Relaxed structures: amorphous SiO2/HfO2 with an oxide layer of 75% Ra and 25% Sc

Each slab has the added oxide between SiO2 below and HfO2 above. Learned potentials melted, quenched and relaxed it. DFT then relaxed only its middle, for up to 12 steps.

A slab (Hf24O105Ra6Sc2Si24), relaxed in r2SCAN:
161
Lattice="10.5 0 0 0 10.5 0 0 0 30" pbc="T T F"
O 1.267 0.123 5.365
O 2.345 2.781 5.537
O 0.49 7.967 5.469
O 6.557 0.323 5.559
O 9.202 10.196 5.606
O 3.813 0.568 5.677
O 9.549 5.747 5.857
Si 0.176 9.542 5.937
Si 2.338 1.19 5.994
O 1.743 5.409 6.022
O 5.148 8.707 5.966
O 7.135 4.186 6.183
O 4.388 4.452 6.25
Si 5.132 10.328 6.222
Si 0.481 6.482 6.255
O 7.004 6.656 6.278
Si 2.765 4.144 6.392
Si 7.849 10.387 6.49
Si 8.097 5.47 6.558
Si 6.256 7.944 6.897
Si 5.749 4.013 7.073
O 7.51 8.94 7.161
O 1.971 1.234 7.578
O 5.652 2.505 7.627
O 0.181 9.492 7.551
O 5.297 0.058 7.848
O 7.8 0.941 7.752
O 0.517 6.892 7.829
O 2.685 3.723 7.962
O 8.501 5.274 8.134
O 5.387 7.601 8.228
Si 6.307 1.23 8.399
O 5.978 4.854 8.464
Si 0.326 8.301 8.619
Si 2.272 2.344 8.707
O 3.264 9.336 8.699
Si 7.374 5.168 9.293
Si 4.483 8.367 9.284
O 9.357 8.2 9.358
O 3.376 1.444 9.647
O 1.086 2.668 9.749
O 1.278 8.26 9.864
O 6.395 1.535 9.967
Si 3.526 10.379 9.977
O 7.703 3.876 10.216
O 7.481 6.513 10.193
O 5.042 9.652 10.223
O 3.744 7.389 10.362
Si 8.649 7.593 10.689
Si 6.818 2.767 10.998
Si 2.393 8.111 10.975
O 0.685 4.83 11.226
Si 1.287 3.329 11.258
O 2.907 3.668 11.297
O 2.735 9.714 11.271
O 5.452 3.565 11.418
O 9.736 6.813 11.634
O 8.08 8.658 11.706
Si 4.117 3.134 12.163
Si 0.551 6.089 12.222
O 1.802 7.2 12.157
O 7.482 2.118 12.252
O 0.804 2.487 12.466
O 4.164 1.51 12.579
Ra 6.381 10.225 12.602
Ra 9.236 3.283 13.849
O 3.997 3.51 13.795
O 0.362 5.791 13.773
Si 4.069 1.878 14.208
Ra 9.47 8.246 14.22
O 8.613 0.813 14.918
O 6.711 8.846 15.02
O 2.87 1.291 15.09
O 5.364 1.397 15.085
Ra 2.544 5.15 15.726
O 3.539 7.923 15.786
Hf 7.379 10.43 16.096
O 8.235 4.605 16.306
O 0.389 3.661 16.398
Sc 5.515 7.892 16.395
O 5.823 5.853 16.504
O 0.908 8.367 16.455
O 8.821 9.147 16.742
Ra 0.228 0.993 16.753
Hf 4.088 1.058 16.789
Si 2.474 8.507 16.838
O 3.586 2.989 17.13
O 5.439 10.023 17.107
Si 6.925 4.965 17.237
O 2.636 10.151 17.218
Hf 9.733 4.465 17.679
O 7.336 0.859 17.978
O 6.372 3.61 17.966
O 0.172 6.206 18.041
Sc 9.992 8.148 18.026
O 6.167 7.904 18.263
O 2.893 7.974 18.324
O 7.814 5.652 18.51
O 9.186 2.718 18.707
O 2.667 5.185 18.763
O 3.889 1.1 18.898
O 1.323 2.174 18.983
Hf 3.045 3.25 19.02
Hf 6.502 9.669 19.024
O 0.686 9.48 19.19
Hf 7.296 2.471 19.302
O 8.445 9.211 19.433
Hf 2.809 9.754 19.378
O 10.067 4.585 20.001
Hf 1.209 5.933 20.032
Ra 4.782 6.521 20.106
O 4.702 9.56 20.075
O 4.623 3.093 20.252
O 9.979 7.228 20.302
Hf 0.131 2.617 20.44
Hf 8.402 5.856 20.428
O 6.587 0.879 20.494
Hf 9.893 9.416 20.724
O 9.715 0.862 20.782
O 7.537 3.968 20.821
Hf 4.596 1.262 20.913
O 1.851 3.966 20.886
O 2.221 7.425 20.896
O 2.561 0.522 20.987
O 7.26 7.323 20.973
O 0.676 2.231 22.531
O 5.922 2.237 22.536
O 0.667 5.735 22.535
O 5.919 5.731 22.521
O 0.669 9.226 22.537
O 5.922 9.226 22.53
O 3.2 2.229 22.73
O 8.448 2.233 22.724
O 3.193 5.731 22.723
O 8.447 5.733 22.734
O 3.197 9.229 22.724
O 8.448 9.234 22.737
Hf 2.085 0.479 23.016
Hf 7.335 0.483 23.02
Hf 2.083 3.98 23.014
Hf 7.332 3.984 23.015
Hf 2.079 7.48 23.018
Hf 7.335 7.482 23.015
Hf 4.668 2.231 24.119
Hf 9.919 2.233 24.113
Hf 4.67 5.73 24.106
Hf 9.918 5.732 24.122
Hf 4.668 9.228 24.112
Hf 9.92 9.232 24.124
O 0.713 0.482 24.486
O 3.522 0.478 24.543
O 5.961 0.48 24.488
O 8.773 0.489 24.548
O 0.712 3.984 24.486
O 3.521 3.982 24.54
O 5.962 3.987 24.487
O 8.771 3.981 24.544
O 0.712 7.483 24.496
O 3.521 7.48 24.539
O 5.961 7.477 24.483
O 8.77 7.483 24.549

A slab (Hf24O105Ra6Sc2Si24), relaxed in r2SCAN:
161
Lattice="10.5 0 0 0 10.5 0 0 0 30" pbc="T T F"
O 7.506 3.908 5.256
O 5.923 6.235 5.446
O 10.264 2.8 5.534
Si 8.931 3.667 6.043
Si 6.281 4.722 6.018
O 4.933 3.802 6.09
O 3.517 6.931 6.075
O 5.306 8.948 6.088
O 1.143 0.468 6.164
O 2.437 2.69 6.17
Si 5.055 7.336 6.312
O 4.754 1.205 6.382
Si 0.943 2.064 6.449
O 9.44 5.187 6.353
O 1.452 8.335 6.57
Si 3.985 2.627 6.719
O 1.377 5.684 6.895
Si 4.836 10.209 7.047
Si 2.263 7.018 7.078
Si 1.723 9.815 7.149
O 8.547 2.899 7.425
O 6.855 5.044 7.507
O 3.308 9.922 7.474
Si 10.419 5.594 7.574
O 5.298 7.05 7.899
O 0.447 2.175 8.019
O 3.798 2.827 8.323
O 10.167 6.987 8.35
O 5.816 10.239 8.352
Si 6.586 6.3 8.491
Si 9.658 3 8.604
O 7.691 7.498 8.556
O 1.031 9.946 8.571
O 2.628 7.058 8.659
O 10.247 4.505 8.756
Si 9.07 7.53 9.414
Si 4.332 2.498 9.821
O 5.974 5.71 9.822
O 9.482 9.014 9.787
Si 5.862 0.007 9.908
O 7.205 0.873 10.014
O 8.925 2.734 10.012
Si 0.501 9.526 10.11
O 4.551 0.962 10.225
O 5.924 3.15 10.308
Si 2.681 7.286 10.282
O 1.51 8.336 10.575
Si 7.601 2.208 10.738
O 3.226 3.242 10.681
O 2.285 5.782 10.796
O 8.891 6.63 10.751
O 5.989 9.244 10.82
Si 5.957 4.702 11.032
O 4.029 7.695 11.123
O 0.289 10.467 11.404
Si 3.019 4.598 11.551
O 7.394 4.702 11.705
O 4.62 4.987 11.883
Si 5.398 8.221 11.948
Si 7.99 6.248 12.05
O 6.563 7.056 12.055
O 7.726 2.088 12.283
O 2.473 4.202 12.974
O 5.378 2.714 13.137
Si 10.398 10.204 13.116
O 0.748 8.811 13.414
O 5.285 8.921 13.368
O 8.673 6.098 13.453
O 8.828 9.843 13.453
Si 6.879 2.352 13.673
O 0.537 0.938 13.906
Hf 4.222 4.022 14.085
Ra 3.342 0.391 14.206
O 7.562 3.585 14.445
O 1.841 6.608 14.533
O 6.815 1.057 14.586
Ra 0.364 4.502 14.67
Sc 7.29 9.563 14.705
Si 1.133 8.016 14.798
Sc 7.309 5.63 14.992
O 5.295 5.264 15.138
O 3.514 2.883 15.354
O 7.232 7.611 15.421
O 2.161 8.987 15.588
O 10.287 7.824 15.762
Ra 4.204 7.511 16.295
O 4.859 10.043 16.448
O 8.353 5.336 16.644
Ra 8.257 2.183 16.666
O 7.993 9.746 16.719
Hf 8.684 7.765 16.92
O 1.192 4.188 17.065
Ra 4.123 4.038 17.661
Ra 1.226 10.105 17.773
O 7.111 6.951 18.343
Hf 4.783 10.403 18.32
O 3.327 1.348 18.398
O 6.493 1.184 18.542
O 2.641 6.142 18.545
O 9.904 6.423 18.506
O 9.467 8.836 18.498
O 9.657 1.082 18.631
Hf 8.131 5.204 18.741
Hf 0.919 4.991 18.766
O 3.588 8.826 18.805
O 6.803 3.775 18.913
Hf 8.075 10.211 19.098
O 6.235 9.269 19.238
O 9.581 3.883 19.293
O 1.497 3.334 19.82
Hf 2.841 7.421 20.071
O 1.196 8.658 20.064
Hf 10.14 2.177 20.206
Hf 6.207 2.322 20.227
O 4.492 3.366 20.196
Hf 6.569 7.597 20.238
Hf 10.012 7.696 20.208
Hf 2.982 2.033 20.26
O 8.127 6.159 20.627
O 4.758 6.701 20.587
O 8.277 8.852 20.641
O 4.745 0.853 20.675
O 1.207 0.967 20.707
O 8.162 1.239 20.669
O 1.085 6.178 20.677
O 2.944 2.179 22.345
O 6.445 2.183 22.345
O 9.945 2.178 22.346
O 2.943 7.426 22.329
O 6.441 7.43 22.328
O 9.947 7.427 22.332
O 2.944 4.897 22.529
O 6.446 4.902 22.532
O 9.948 4.897 22.527
O 2.944 10.152 22.536
O 6.446 10.155 22.539
O 9.944 10.151 22.536
Hf 1.194 0.766 22.828
Hf 4.694 0.766 22.827
Hf 8.196 0.767 22.829
Hf 1.197 6.014 22.811
Hf 4.694 6.013 22.81
Hf 8.198 6.013 22.808
Hf 2.945 3.429 23.927
Hf 6.446 3.431 23.927
Hf 9.947 3.431 23.926
Hf 2.943 8.672 23.918
Hf 6.444 8.673 23.918
Hf 9.944 8.675 23.919
O 1.198 2.132 24.303
O 4.696 2.131 24.302
O 8.196 2.134 24.304
O 1.195 4.576 24.345
O 4.694 4.574 24.343
O 8.198 4.576 24.342
O 1.198 7.377 24.288
O 4.693 7.376 24.286
O 8.193 7.379 24.282
O 1.192 9.819 24.349
O 4.693 9.817 24.347
O 8.195 9.819 24.351

A slab (Hf24O105Ra6Sc2Si24), relaxed in r2SCAN:
161
Lattice="10.5 0 0 0 10.5 0 0 0 30" pbc="T T F"
O 0.204 5.249 5.328
O 2.096 7.242 5.462
O 9.776 2.42 5.583
O 7.091 1.838 5.729
O 10 7.893 5.684
O 7.37 8.236 5.667
O 4.869 7.239 5.798
O 8.949 10.359 5.792
Si 0.604 6.722 5.949
Si 8.625 1.405 6.215
Si 10.411 3.842 6.165
O 4.255 3.054 6.333
Si 3.409 7.758 6.306
Si 8.78 8.806 6.265
O 3.461 9.398 6.331
Si 6.324 7.329 6.519
Si 5.748 2.313 6.616
O 1.421 3.504 6.748
O 7.015 5.874 6.708
O 5.224 0.851 7.137
O 9.135 4.276 7.078
O 2.651 1.291 7.324
Si 2.862 2.906 7.255
Si 3.783 0.12 7.362
O 6.499 3.457 7.488
Si 7.624 4.631 7.532
O 0.657 6.54 7.566
O 3.221 7.095 7.784
O 8.755 1.414 7.858
O 8.639 8.682 7.914
O 6.136 8.044 7.983
Si 1.826 6.92 8.608
O 3.176 3.6 8.713
O 3.758 9.966 8.823
Si 7.291 8.768 8.873
O 7.843 4.937 9.096
O 7.026 10.352 9.121
Si 8.12 1.021 9.269
O 1.702 8.332 9.411
O 2.062 5.774 9.715
Si 2.317 4.198 9.948
O 9.219 0.103 10.005
O 7.587 2.37 9.989
Si 2.833 9.36 10.021
O 0.842 3.579 10.181
O 7.975 8.311 10.329
Si 7.721 3.953 10.406
O 1.994 0.046 10.757
O 3.803 8.661 11.107
Si 8.853 9.489 11.121
O 3.154 3.805 11.236
O 6.484 4.547 11.236
O 9.065 3.985 11.349
O 10.357 1.563 11.414
Si 10.456 3.159 11.473
Si 0.762 0.266 11.784
O 10.358 9.38 11.818
O 5.594 6.948 11.96
O 7.94 10.021 12.323
O 5.051 2.211 12.416
Si 4.626 8.166 12.428
Si 3.978 3.373 12.537
Si 5.984 5.452 12.504
O 0.577 3.399 12.965
O 5.518 9.438 13.022
O 4.58 4.783 13.074
O 1.358 0.749 13.235
Si 7.073 9.605 13.638
O 2.973 2.833 13.725
O 6.944 5.409 13.742
O 3.681 7.762 13.66
Si 1.447 2.288 13.86
Sc 5.136 1.252 14.162
Ra 9.193 6.251 14.452
O 7.619 8.383 14.482
O 6.912 0.403 14.602
Sc 3.253 8.876 15.227
O 3.74 0.315 15.366
O 0.981 2.249 15.372
O 5.312 2.455 15.676
O 1.435 8.289 15.724
Ra 5.053 5.161 15.866
O 0.663 5.247 16.222
O 7.796 5.293 16.5
O 4.324 8.448 16.842
Ra 7.78 2.55 16.931
Hf 4.095 1.43 17.069
O 3.15 3.113 17.135
Hf 1.189 3.543 17.058
Hf 0.996 7.022 17.133
Ra 6.951 9.179 17.07
Ra 0.227 10.496 17.248
O 9.542 7.437 17.383
O 10.261 2.508 17.762
O 2.92 6.42 17.86
O 5.744 1.126 18.095
O 2.837 0.164 18.305
Hf 8.324 5.896 18.294
O 1.43 8.361 18.592
Hf 3.449 8.517 18.649
O 7.34 4.228 18.923
O 7.099 7.322 18.931
O 1.608 4.234 18.955
O 8.054 0.555 19.171
O 5.207 9.313 19.444
Hf 3.119 5.424 19.623
O 9.838 5.569 19.595
O 4.641 4.25 19.8
O 0.259 0.394 19.867
Hf 5.99 0.597 20.106
O 4.175 7.14 20.061
Hf 2.336 0.75 20.366
O 4.234 1.345 20.359
Ra 10.146 8.118 20.475
Hf 6.374 4.098 20.605
Hf 0.446 4.156 20.624
Hf 6.041 7.766 20.604
Hf 9.136 1.065 20.725
O 9.435 2.914 20.754
O 6.987 2.214 21.098
O 1.735 2.534 21.136
O 1.814 5.756 21.103
O 2.255 9.467 21.115
O 7.14 9.453 21.146
O 6.941 5.96 21.163
O 0.537 0.69 22.777
O 5.785 0.689 22.778
O 0.536 4.188 22.774
O 5.785 4.189 22.779
O 0.535 7.695 22.776
O 5.786 7.688 22.776
O 3.065 0.693 22.971
O 8.315 0.687 22.977
O 3.064 4.192 22.973
O 8.312 4.186 22.973
O 3.063 7.694 22.968
O 8.313 7.69 22.974
Hf 1.95 2.442 23.259
Hf 7.199 2.436 23.263
Hf 1.95 5.944 23.256
Hf 7.2 5.938 23.261
Hf 1.947 9.444 23.257
Hf 7.199 9.439 23.262
Hf 4.533 0.69 24.363
Hf 9.787 0.688 24.365
Hf 4.536 4.191 24.364
Hf 9.787 4.187 24.36
Hf 4.533 7.692 24.36
Hf 9.786 7.691 24.362
O 0.581 2.442 24.733
O 5.83 2.439 24.736
O 0.582 5.943 24.73
O 5.832 5.943 24.736
O 0.577 9.444 24.732
O 5.824 9.439 24.73
O 3.388 2.443 24.788
O 8.64 2.439 24.79
O 3.39 5.944 24.783
O 8.642 5.938 24.785
O 3.383 9.443 24.787
O 8.635 9.439 24.795

A slab (Hf24O105Ra6Sc2Si24), relaxed in r2SCAN:
161
Lattice="10.5 0 0 0 10.5 0 0 0 30" pbc="T T F"
O 5.003 0.852 5.346
O 7.592 0.254 5.356
O 8.409 8.034 5.361
O 2.281 0.068 5.632
O 10.147 10.115 5.582
O 7.334 5.437 5.733
O 4.732 4.597 5.796
O 6.743 2.852 5.901
Si 8.635 9.6 5.883
Si 6.46 1.243 6.016
Si 3.574 0.929 6.144
O 3.147 2.494 6.099
O 2.041 4.934 6.069
O 9.927 5.965 6.166
Si 8.407 6.592 6.191
Si 6.264 4.363 6.351
Si 3.355 4.049 6.484
Si 0.918 10.482 6.53
Si 0.693 5.272 6.937
O 0.814 1.424 7.253
O 8.428 9.501 7.492
O 3.861 0.274 7.62
O 6.341 0.931 7.608
O 0.218 3.897 7.602
O 7.872 6.981 7.683
O 0.94 9.397 7.734
O 5.873 8.886 7.799
O 6.105 4.55 7.983
O 3.555 4.084 8.11
O 1.153 6.205 8.165
Si 7.405 8.448 8.188
Si 0.314 2.493 8.343
Si 5.293 10.36 8.261
O 9.287 2.164 8.736
Si 4.897 4.13 9.023
Si 0.317 9.466 9.25
Si 1.264 6.818 9.621
O 9.509 10.306 9.646
O 1.17 2.572 9.715
O 5.181 2.679 9.723
O 0.053 7.921 9.687
O 7.52 8.432 9.779
O 5.117 10.247 9.839
Si 8.989 1.292 10.075
O 2.609 7.678 10.066
O 4.919 5.22 10.225
O 1.539 10.038 10.186
O 7.437 1.49 10.487
O 1.127 5.662 10.704
Si 6.116 2.277 11.002
Si 2.292 8.945 11.078
Si 0.889 2.301 11.345
Si 7.44 7.981 11.317
O 9.868 1.686 11.356
O 7.02 6.409 11.413
Si 5.148 10.057 11.429
Si 5.817 5.296 11.611
O 6.345 3.702 11.793
O 5.357 1.115 11.944
O 6.275 8.997 11.938
O 3.702 9.32 11.85
O 2.045 1.504 12.036
O 8.879 8.285 12.008
O 0.637 3.699 12.204
O 1.304 8.312 12.237
Si 0.936 5.265 12.268
O 10.247 6.246 12.832
Si 10.257 7.878 12.791
O 4.95 5.777 12.851
O 2.192 5.533 13.24
Sc 3.478 7.07 13.327
Ra 3.319 2.735 13.834
O 10.246 8.589 14.216
O 3.37 7.584 15.081
O 1.285 2.582 15.518
O 7.58 7.264 15.465
O 3.896 0.82 15.695
O 8.992 2.451 15.702
Hf 8.938 8.514 15.731
O 7.853 10.085 16.058
O 6.51 2.499 16.307
Si 10.463 2.514 16.401
Ra 7.767 4.863 16.426
Ra 1.885 5.431 16.361
Ra 1.831 9.873 16.391
O 4.041 3.811 16.752
Ra 5.432 8.274 16.908
Hf 7.918 1.28 17.035
Hf 4.721 1.947 16.988
O 10.183 7.855 17.095
O 10.299 1.065 17.249
O 10.361 3.899 17.313
O 6.051 0.627 17.949
O 5.837 5.893 17.928
Sc 4.617 4.528 18.564
O 3.035 5.766 18.712
O 3.855 2.024 18.932
O 8.627 2.251 18.886
O 9.436 5.952 18.919
O 3.49 9.52 18.883
O 8.814 9.705 18.917
O 0.853 9.525 18.963
Hf 10.008 7.883 19.18
O 0.933 2.471 19.254
Hf 10.337 0.746 19.406
Hf 10.09 4.126 19.418
Hf 4.982 0.176 19.607
O 6.209 3.649 19.688
O 6.126 8.945 19.754
O 1.128 7.507 20.349
Hf 2.507 2.39 20.538
Ra 6.611 6.27 20.457
Hf 2.291 9.299 20.506
Hf 7.493 2.539 20.596
O 1.085 4.531 20.608
Hf 2.487 5.966 20.607
Hf 7.742 9.661 20.641
O 1.299 0.625 20.823
O 6.464 0.812 20.832
O 8.84 7.94 20.929
O 8.845 4.024 21.015
O 3.676 4.201 20.977
O 3.712 0.652 21.117
O 9.045 0.782 21.059
O 3.631 7.687 21.102
O 2.501 2.464 22.726
O 7.75 2.468 22.737
O 2.498 5.968 22.73
O 7.746 5.97 22.743
O 2.497 9.459 22.726
O 7.744 9.463 22.739
O 5.03 2.463 22.927
O 10.277 2.466 22.931
O 5.028 5.964 22.924
O 10.274 5.965 22.931
O 5.026 9.461 22.932
O 10.273 9.461 22.935
Hf 3.916 0.712 23.209
Hf 9.165 0.713 23.221
Hf 3.914 4.213 23.209
Hf 9.162 4.214 23.224
Hf 3.911 7.712 23.212
Hf 9.158 7.713 23.225
Hf 1.255 2.462 24.314
Hf 6.5 2.462 24.321
Hf 1.249 5.962 24.317
Hf 6.494 5.963 24.324
Hf 1.253 9.459 24.316
Hf 6.498 9.461 24.324
O 0.108 0.713 24.744
O 2.548 0.71 24.68
O 5.353 0.714 24.743
O 7.795 0.715 24.692
O 0.107 4.215 24.745
O 2.548 4.209 24.683
O 5.351 4.215 24.741
O 7.794 4.21 24.698
O 0.105 7.71 24.748
O 2.548 7.715 24.69
O 5.351 7.709 24.743
O 7.794 7.717 24.704

A slab (Hf24O105Ra6Sc2Si24), relaxed in r2SCAN:
161
Lattice="10.5 0 0 0 10.5 0 0 0 30" pbc="T T F"
O 1.678 7.81 5.334
O 2.26 10.498 5.567
O 1.025 2.388 5.776
O 1.518 5.007 5.832
O 9.948 6.637 5.799
O 4.038 8.484 5.986
O 7.526 5.428 6.105
Si 1.042 6.544 6.115
Si 2.509 8.99 6.092
Si 2.102 1.363 6.442
O 3.497 2.172 6.432
O 5.747 3.474 6.506
O 9.637 4.157 6.525
O 5.216 6.1 6.466
O 5.687 0.768 6.592
Si 0.705 3.779 6.551
Si 9.001 5.64 6.653
Si 4.978 2.168 7.046
Si 6.244 4.941 6.952
Si 4.938 7.596 6.994
O 6.199 8.6 7.266
O 2.074 9.091 7.644
O 1.365 6.654 7.714
Si 6.011 10.142 7.733
O 1.629 1.094 7.99
O 8.922 6.267 8.145
O 0.963 3.523 8.153
O 7.383 0.137 8.401
O 9.574 1.588 8.45
O 4.189 7.248 8.363
O 6.573 4.87 8.559
Si 1.471 7.997 8.64
O 4.911 2.234 8.689
Si 0.591 2.062 8.794
O 4.709 10.22 8.759
O 10.448 8.305 9.067
Si 8.236 1.189 9.269
Si 9.282 7.239 9.383
O 7.454 2.541 9.65
Si 4.419 0.991 9.753
Si 6.786 3.994 9.928
Si 3.977 7.52 9.942
O 2.38 7.897 9.986
O 8.105 8.161 10.008
O 0.817 2.217 10.38
O 3.03 0.893 10.495
O 8.657 0.294 10.576
O 9.915 6.307 10.551
O 5.018 8.543 10.595
O 5.414 3.862 10.791
O 4.273 6.183 10.754
O 5.574 0.681 10.923
O 7.887 4.669 10.936
O 2.679 4.204 10.96
Si 8.4 9.282 11.186
Si 4.161 4.731 11.387
Si 1.395 3.377 11.495
Si 9.285 5.193 11.556
Si 5.491 9.697 11.619
O 10.481 4.125 11.693
Sc 1.395 0.735 11.917
O 9.651 8.807 12.084
O 7.027 9.382 12.07
O 1.857 2.474 12.711
O 4.392 9.643 12.773
O 10.172 0.877 12.926
O 4.415 4.877 12.999
O 9.144 5.906 12.985
Hf 0.076 7.284 13.129
O 1.801 6.418 13.217
O 1.762 9.753 13.237
Ra 7.77 1.969 13.338
O 4.88 2.387 13.848
Si 3.244 9.648 13.899
Si 4.949 3.954 14.312
Hf 10.261 10.165 14.487
O 6.145 0.183 14.691
Hf 3.205 6.348 14.713
O 6.441 4.244 14.816
O 10.363 8.136 14.82
O 3.247 8.36 14.801
O 3.465 0.45 14.864
Si 4.961 1.151 14.983
O 3.811 4.368 15.382
O 8.635 10.424 15.467
O 8.626 2.725 15.615
O 4.915 6.681 15.862
O 0.574 0.581 15.992
O 5.003 1.926 16.418
O 2.251 6.198 16.361
Ra 7.281 8.126 16.413
Ra 2.129 2.568 16.492
Hf 7.448 3.985 16.605
O 8.493 5.525 16.845
Hf 9.292 1.324 17.003
Ra 2.011 8.89 17.247
Hf 4.14 5.715 17.454
O 10.278 2.799 17.805
O 7.426 2.223 17.956
O 6.009 5.015 18.12
Hf 5.599 1.262 18.234
O 3.625 0.31 18.273
O 3.116 4.194 18.268
O 6.459 10.003 18.401
Ra 0.128 5.385 18.536
O 9.866 0.102 18.593
O 3.556 7.076 18.716
O 0.304 7.872 19.031
O 7.54 7.47 19.165
O 4.736 2.184 19.804
Hf 6.693 5.803 19.923
Hf 10.293 9.34 20.08
Hf 3.271 0.621 20.169
O 2.042 2.179 20.188
Hf 3.269 3.723 20.19
Hf 6.667 9.005 20.174
Ra 9.186 2.308 20.288
O 8.323 4.931 20.599
O 5.475 7.398 20.632
O 4.859 5.013 20.737
O 1.988 5.208 20.724
Sc 3.581 6.914 20.687
O 1.63 9.982 20.681
O 8.427 9.926 20.773
O 5.011 10.136 20.764
O 3.322 3.485 22.401
O 6.824 3.485 22.402
O 10.325 3.487 22.404
O 3.324 8.735 22.39
O 6.821 8.738 22.39
O 10.324 8.741 22.388
O 3.323 0.761 22.584
O 6.823 0.762 22.588
O 10.323 0.766 22.586
O 3.324 6.009 22.595
O 6.825 6.01 22.594
O 10.324 6.012 22.584
Hf 1.573 4.895 22.885
Hf 5.074 4.895 22.886
Hf 8.574 4.894 22.886
Hf 1.573 10.147 22.872
Hf 5.072 10.146 22.87
Hf 8.573 10.148 22.871
Hf 3.324 2.228 23.98
Hf 6.823 2.227 23.982
Hf 10.324 2.228 23.984
Hf 3.324 7.484 23.977
Hf 6.825 7.484 23.976
Hf 10.324 7.482 23.971
O 1.572 8.773 24.342
O 5.072 8.774 24.343
O 8.57 8.774 24.34
O 1.573 1.078 24.402
O 5.072 1.079 24.4
O 8.573 1.079 24.404
O 1.575 3.521 24.357
O 5.072 3.521 24.355
O 8.572 3.521 24.358
O 1.569 6.333 24.406
O 5.074 6.334 24.409
O 8.577 6.335 24.406

A slab (Hf24O105Ra6Sc2Si24), relaxed in r2SCAN:
161
Lattice="10.5 0 0 0 10.5 0 0 0 30" pbc="T T F"
O 0.426 2.668 5.391
O 3.056 2.138 5.513
O 5.72 2.302 5.456
O 8.345 2.953 5.543
O 6.562 4.777 6.022
Si 6.883 3.196 6.151
Si 4.426 1.811 6.304
Si 1.737 2.535 6.347
Si 9.728 3.36 6.252
O 4.343 6.039 6.346
O 10.031 4.957 6.377
O 3.531 8.483 6.424
O 1.696 6.511 6.525
O 4.562 0.267 6.681
Si 3.181 6.99 6.926
O 1.871 3.975 7.115
Si 5.746 5.693 7.071
Si 0.891 5.282 7.217
O 1.403 1.349 7.423
Si 4.098 9.515 7.547
O 6.633 6.939 7.559
O 4.299 2.592 7.727
O 6.863 2.815 7.746
O 9.836 2.84 7.806
O 9.449 0.381 8.281
Si 0.095 1.511 8.378
O 5.412 4.876 8.432
O 5.341 8.984 8.436
Si 5.512 3.273 8.546
O 3.284 7.019 8.561
O 7.892 8.933 8.608
O 2.936 9.624 8.699
O 0.522 5.616 8.755
Si 6.588 8.017 8.763
Si 8.47 10.204 9.415
Si 2.729 8.254 9.526
O 1.112 8.051 9.621
O 7.031 0.427 9.786
O 0.717 1.718 9.856
Si 0.543 6.603 10.02
O 5.73 2.763 10.055
O 6.166 7.403 10.231
O 9.552 6.884 10.633
Si 6.726 1.68 10.747
O 2.495 3.516 10.828
O 4.354 5.416 10.806
O 9.307 9.971 10.767
O 9.204 4.436 10.901
O 8.248 2.15 11.007
O 3.381 8.291 10.98
Si 1.493 2.279 11.137
O 1.617 5.967 11.095
Si 5.599 6.333 11.322
Si 2.886 4.98 11.395
Si 8.757 5.845 11.573
O 7.089 5.693 11.709
Si 9.213 3.119 11.822
O 2.301 1.172 11.979
O 5.977 1.342 12.149
O 0.283 2.764 12.13
Si 9.571 9.642 12.368
O 0.534 8.931 12.567
Sc 2.423 8.683 12.662
O 5.02 6.78 12.828
O 8.463 8.654 12.94
O 3.062 4.997 13.017
O 9.17 5.759 13.109
O 9.619 0.504 13.274
O 8.703 3.198 13.354
O 5.896 3.823 13.356
Si 5.651 2.243 13.507
Si 2.811 1.077 13.551
O 3.366 10.087 13.684
O 4.04 2.116 13.822
Ra 6.148 9.212 13.836
Si 3.829 6.166 13.868
Hf 7.469 4.908 14.027
O 2.777 7.377 14.185
Hf 10.119 2.066 14.459
O 1.62 1.494 14.574
O 6.545 1.518 14.633
O 7.229 6.637 14.817
Ra 10.004 7.419 14.975
O 0.192 3.817 15.422
O 4.228 5.725 15.367
O 7.561 3.983 15.791
O 9.108 1.774 16.12
O 4.881 8.628 16.127
Ra 2.938 3.426 16.352
Hf 6.995 2.001 16.596
Hf 3.227 7.509 16.613
O 1.429 8.186 16.692
O 5.096 1.434 16.858
Hf 9.464 3.941 16.993
Ra 6.46 6.199 17.179
O 9.373 5.842 17.277
Sc 5.224 10.008 17.574
O 7.302 0.393 17.792
O 3.285 5.967 18.003
O 7.635 3.326 18.203
O 3.556 8.691 18.241
O 0.292 3.414 18.421
Ra 1.217 10.243 18.43
O 6.586 8.635 18.641
O 3.939 3.413 18.875
O 4.154 0.299 19.32
Hf 7.536 0.185 19.756
Hf 3.763 5.223 19.805
O 7.485 5.812 19.776
Ra 10.469 6.428 19.774
O 9.292 1.257 19.953
Hf 7.313 3.735 20.12
O 2.039 1.798 20.245
O 6.305 1.819 20.156
Hf 0.222 2.617 20.25
O 4.872 6.975 20.158
Hf 3.944 8.861 20.186
Hf 4.105 2.041 20.254
Hf 6.925 7.653 20.313
O 8.597 9.032 20.445
O 2.072 4.719 20.691
O 2.099 9.225 20.693
O 9.238 4.068 20.751
O 5.43 4.277 20.752
O 5.814 9.512 20.832
O 0.334 2.887 22.379
O 3.837 2.887 22.375
O 7.344 2.885 22.379
O 0.334 8.139 22.368
O 3.835 8.139 22.369
O 7.339 8.134 22.371
O 0.334 0.166 22.562
O 3.838 0.166 22.565
O 7.337 0.162 22.56
O 0.332 5.413 22.57
O 3.834 5.412 22.572
O 7.337 5.412 22.571
Hf 9.085 9.545 22.848
Hf 2.084 9.551 22.849
Hf 2.082 4.298 22.861
Hf 5.585 4.3 22.863
Hf 9.084 4.294 22.866
Hf 5.586 9.549 22.852
Hf 0.334 1.63 23.958
Hf 3.837 1.634 23.957
Hf 7.338 1.627 23.958
Hf 0.333 6.886 23.954
Hf 3.832 6.888 23.955
Hf 7.335 6.884 23.957
O 2.087 2.925 24.332
O 5.584 2.926 24.332
O 9.086 2.922 24.34
O 2.081 8.179 24.321
O 5.581 8.18 24.327
O 9.085 8.177 24.327
O 2.085 0.484 24.377
O 5.589 0.484 24.381
O 9.083 0.479 24.378
O 2.082 5.737 24.385
O 5.584 5.74 24.384
O 9.082 5.735 24.388
